Relaxed structures: C2/m Sb2AsS2(20-1) on P4/nmm SnO(001)

2 cells of Sb2AsS2(20-1) on 6 of SnO(001), with [010] along [100]; the film is strained by −0.4% and −3.7% in the plane and +1.2% along its normal. The learned potential PET-MAD placed the film on the substrate, for up to three pairs of terminations. DFT then relaxed up to 6 Å on each side of the interface, with the rest of the substrate held and the rest of the film rigid, and the same atoms of each slab alone.

The interface (20 As, 60 O, 40 S, 40 Sb and 60 Sn atoms), relaxed in r2SCAN+rVV10:
220
Lattice="3.7972 0 0 0 22.7833 0 0 0 64" pbc="T T F"
Sn 3.792 1.901 7.17
Sn 3.792 5.698 7.17
Sn 3.792 9.496 7.17
Sn 3.792 13.293 7.17
Sn 3.792 17.09 7.17
Sn 3.792 20.887 7.17
O 3.792 0.004 8.332
O 1.893 1.902 8.332
O 3.792 3.801 8.332
O 1.893 5.699 8.332
O 3.792 7.598 8.332
O 1.893 9.496 8.332
O 3.792 11.395 8.332
O 1.893 13.294 8.332
O 3.792 15.192 8.332
O 1.893 17.091 8.332
O 3.792 18.99 8.332
O 1.893 20.888 8.332
Sn 1.894 0.003 9.484
Sn 1.894 3.8 9.484
Sn 1.894 7.598 9.484
Sn 1.894 11.395 9.484
Sn 1.894 15.192 9.484
Sn 1.894 18.989 9.484
Sn 0 1.899 12.075
Sn 0 5.696 12.075
Sn 0 9.493 12.075
Sn 0 13.29 12.075
Sn 0 17.087 12.075
Sn 0 20.885 12.075
O 0 0 13.227
O 1.899 1.899 13.227
O 0 3.797 13.227
O 1.899 5.696 13.227
O 0 7.594 13.227
O 1.899 9.493 13.227
O 0 11.392 13.227
O 1.899 13.29 13.227
O 0 15.189 13.227
O 1.899 17.087 13.227
O 0 18.986 13.227
O 1.899 20.885 13.227
Sn 1.899 0 14.379
Sn 1.899 3.797 14.379
Sn 1.899 7.594 14.379
Sn 1.899 11.392 14.379
Sn 1.899 15.189 14.379
Sn 1.899 18.986 14.379
Sn 0 1.899 16.846
Sn 0 5.696 16.846
Sn 0 9.493 16.846
Sn 0 13.29 16.846
Sn 0 17.087 16.846
Sn 0 20.885 16.846
O 0 0 17.998
O 1.899 1.899 17.998
O 0 3.797 17.998
O 1.899 5.696 17.998
O 0 7.594 17.998
O 1.899 9.493 17.998
O 0 11.392 17.998
O 1.899 13.29 17.998
O 0 15.189 17.998
O 1.899 17.087 17.998
O 0 18.986 17.998
O 1.899 20.885 17.998
Sn 1.899 0 19.149
Sn 1.899 3.797 19.149
Sn 1.899 7.594 19.149
Sn 1.899 11.392 19.149
Sn 1.899 15.189 19.149
Sn 1.899 18.986 19.149
Sn 0 1.899 21.617
Sn 0 5.696 21.617
Sn 0 9.493 21.617
Sn 0 13.29 21.617
Sn 0 17.087 21.617
Sn 0 20.885 21.617
O 0 0 22.768
O 1.899 1.899 22.768
O 0 3.797 22.768
O 1.899 5.696 22.768
O 0 7.594 22.768
O 1.899 9.493 22.768
O 0 11.392 22.768
O 1.899 13.29 22.768
O 0 15.189 22.768
O 1.899 17.087 22.768
O 0 18.986 22.768
O 1.899 20.885 22.768
Sn 1.899 0 23.92
Sn 1.899 3.797 23.92
Sn 1.899 7.594 23.92
Sn 1.899 11.392 23.92
Sn 1.899 15.189 23.92
Sn 1.899 18.986 23.92
Sn 3.797 9.512 26.446
Sn 0.006 13.291 26.423
Sn 0.004 17.081 26.43
Sn 3.785 1.901 26.522
Sn 3.787 5.683 26.499
Sn 3.791 20.906 26.474
O 3.789 7.614 27.619
O 1.897 9.51 27.593
O 0.004 11.401 27.591
O 1.904 13.292 27.565
O 0.007 15.188 27.576
O 1.901 17.081 27.58
O 3.795 18.98 27.593
O 1.893 20.881 27.626
O 1.888 1.898 27.673
O 3.784 3.806 27.671
O 1.89 5.712 27.657
O 3.788 22.778 27.66
Sn 1.912 15.18 28.739
Sn 1.894 18.969 28.735
Sn 1.879 3.805 28.837
Sn 1.89 7.634 28.75
Sn 1.905 11.415 28.755
Sn 1.886 22.767 28.826
Sb 1.402 6.641 32.003
Sb 3.285 18.048 31.988
Sb 1.413 1.827 32.21
As 3.297 8.529 32.157
Sb 3.255 13.212 32.182
As 1.391 19.925 32.193
S 3.302 3.827 32.26
S 1.379 15.213 32.262
S 1.375 11.338 32.502
S 3.305 22.729 32.489
S 1.403 6.001 34.414
S 3.279 17.389 34.374
S 1.409 2.107 34.645
As 3.295 8.782 34.594
S 3.272 13.498 34.616
As 1.391 20.187 34.627
Sb 3.302 4.118 34.698
Sb 1.373 15.498 34.691
Sb 1.395 10.626 34.899
Sb 3.291 22.033 34.897
Sb 3.292 6.822 37.464
Sb 1.393 18.214 37.464
Sb 3.291 1.943 37.726
S 1.391 3.96 37.734
As 1.392 8.669 37.733
Sb 1.392 13.335 37.726
S 3.289 15.352 37.734
As 3.291 20.061 37.733
S 1.394 0.089 38.025
S 3.292 11.48 38.025
S 3.29 6.158 39.882
S 1.392 17.55 39.882
S 3.29 2.276 40.161
Sb 1.392 4.298 40.171
As 1.394 8.966 40.172
S 1.391 13.668 40.161
Sb 3.29 15.69 40.171
As 3.292 20.357 40.172
Sb 3.293 10.811 40.439
Sb 1.395 22.202 40.439
Sb 1.393 6.934 42.962
Sb 3.292 18.326 42.962
Sb 1.392 2.055 43.224
S 3.289 4.072 43.232
As 3.291 8.781 43.232
Sb 3.291 13.447 43.224
S 1.391 15.464 43.232
As 1.392 20.173 43.232
S 3.292 0.201 43.524
S 1.394 11.592 43.524
S 1.392 6.27 45.38
S 3.29 17.662 45.38
S 1.391 2.388 45.66
Sb 3.29 4.41 45.67
As 3.292 9.078 45.67
S 3.29 13.78 45.66
Sb 1.392 15.802 45.67
As 1.394 20.47 45.67
Sb 1.395 10.923 45.937
Sb 3.293 22.314 45.937
Sb 3.292 7.046 48.46
Sb 1.393 18.438 48.46
Sb 3.291 2.167 48.722
S 1.391 4.184 48.73
As 1.392 8.893 48.73
Sb 1.392 13.559 48.722
S 3.289 15.576 48.73
As 3.291 20.285 48.73
S 1.394 0.313 49.022
S 3.292 11.704 49.022
S 3.29 6.382 50.878
S 1.392 17.774 50.878
S 3.29 2.501 51.158
Sb 1.392 4.522 51.168
As 1.394 9.19 51.168
S 1.391 13.892 51.158
Sb 3.29 15.914 51.168
As 3.292 20.582 51.168
Sb 3.293 11.035 51.435
Sb 1.395 22.427 51.435
Sb 1.388 7.21 53.979
Sb 3.286 18.602 53.979
Sb 1.389 2.387 54.2
S 3.291 4.392 54.217
As 3.286 9.064 54.23
Sb 3.288 13.779 54.2
S 1.392 15.784 54.217
As 1.388 20.456 54.23
S 3.29 0.501 54.47
S 1.392 11.893 54.47
S 1.387 6.546 56.385
S 3.286 17.938 56.385
S 1.388 2.671 56.623
As 3.286 9.376 56.643
S 3.286 14.063 56.623
As 1.387 20.767 56.643
Sb 3.286 4.678 56.658
Sb 1.387 16.069 56.658
Sb 1.388 11.226 56.841
Sb 3.287 22.617 56.841

The strained slab of C2/m Sb2AsS2(20-1) alone (20 As, 40 S and 40 Sb atoms), relaxed in r2SCAN+rVV10:
100
Lattice="3.7972 0 0 0 22.7833 0 0 0 38.4" pbc="T T F"
Sb 1.384 6.66 6.784
Sb 3.283 18.053 6.782
Sb 1.384 1.778 6.97
S 3.283 3.782 7.014
As 3.283 8.507 6.996
Sb 3.282 13.171 6.968
S 1.384 15.175 7.014
As 1.384 19.9 6.994
S 1.384 11.308 7.287
S 3.283 22.698 7.286
S 1.384 5.965 9.148
S 3.283 17.357 9.146
S 1.384 2.079 9.395
Sb 3.282 4.08 9.437
As 3.282 8.78 9.418
S 3.283 13.47 9.394
Sb 1.384 15.472 9.437
As 1.383 20.173 9.416
Sb 1.383 10.625 9.688
Sb 3.282 22.017 9.688
Sb 3.284 6.809 12.219
Sb 1.386 18.2 12.219
Sb 3.283 1.929 12.48
S 1.383 3.947 12.489
As 1.385 8.656 12.488
Sb 1.385 13.321 12.48
S 3.282 15.338 12.489
As 3.284 20.047 12.488
S 1.386 0.075 12.78
S 3.285 11.467 12.78
S 3.283 6.145 14.636
S 1.384 17.536 14.636
S 3.282 2.263 14.916
Sb 1.384 4.285 14.926
As 1.386 8.952 14.926
S 1.383 13.654 14.916
Sb 3.283 15.676 14.926
As 3.285 20.344 14.926
Sb 3.286 10.797 15.194
Sb 1.387 22.189 15.194
Sb 1.386 6.921 17.717
Sb 3.284 18.312 17.717
Sb 1.385 2.042 17.979
S 3.282 4.059 17.987
As 3.284 8.768 17.987
Sb 3.283 13.433 17.979
S 1.383 15.45 17.987
As 1.385 20.159 17.987
S 3.285 0.187 18.279
S 1.386 11.579 18.279
S 1.384 6.257 20.135
S 3.283 17.648 20.135
S 1.383 2.375 20.414
Sb 3.283 4.397 20.424
As 3.285 9.064 20.425
S 3.282 13.767 20.414
Sb 1.384 15.788 20.424
As 1.386 20.456 20.425
Sb 1.387 10.909 20.692
Sb 3.286 22.301 20.692
Sb 3.284 7.033 23.215
Sb 1.386 18.424 23.215
Sb 3.283 2.154 23.477
S 1.383 4.171 23.485
As 1.385 8.88 23.485
Sb 1.385 13.545 23.477
S 3.282 15.563 23.485
As 3.284 20.271 23.485
S 1.386 0.299 23.777
S 3.285 11.691 23.777
S 3.283 6.369 25.633
S 1.384 17.76 25.633
S 3.282 2.487 25.913
Sb 1.384 4.509 25.923
As 1.386 9.176 25.923
S 1.383 13.879 25.913
Sb 3.283 15.9 25.923
As 3.285 20.568 25.923
Sb 3.286 11.021 26.19
Sb 1.387 22.413 26.19
Sb 1.38 7.196 28.734
Sb 3.279 18.588 28.734
Sb 1.382 2.374 28.955
S 3.284 4.379 28.971
As 3.279 9.05 28.984
Sb 3.281 13.765 28.955
S 1.385 15.771 28.971
As 1.38 20.442 28.984
S 3.283 0.488 29.225
S 1.384 11.879 29.225
S 1.38 6.533 31.139
S 3.278 17.924 31.139
S 1.38 2.658 31.378
Sb 3.279 4.664 31.413
As 3.278 9.362 31.398
S 3.279 14.049 31.378
Sb 1.38 16.056 31.413
As 1.38 20.754 31.398
Sb 1.381 11.212 31.596
Sb 3.28 22.604 31.596
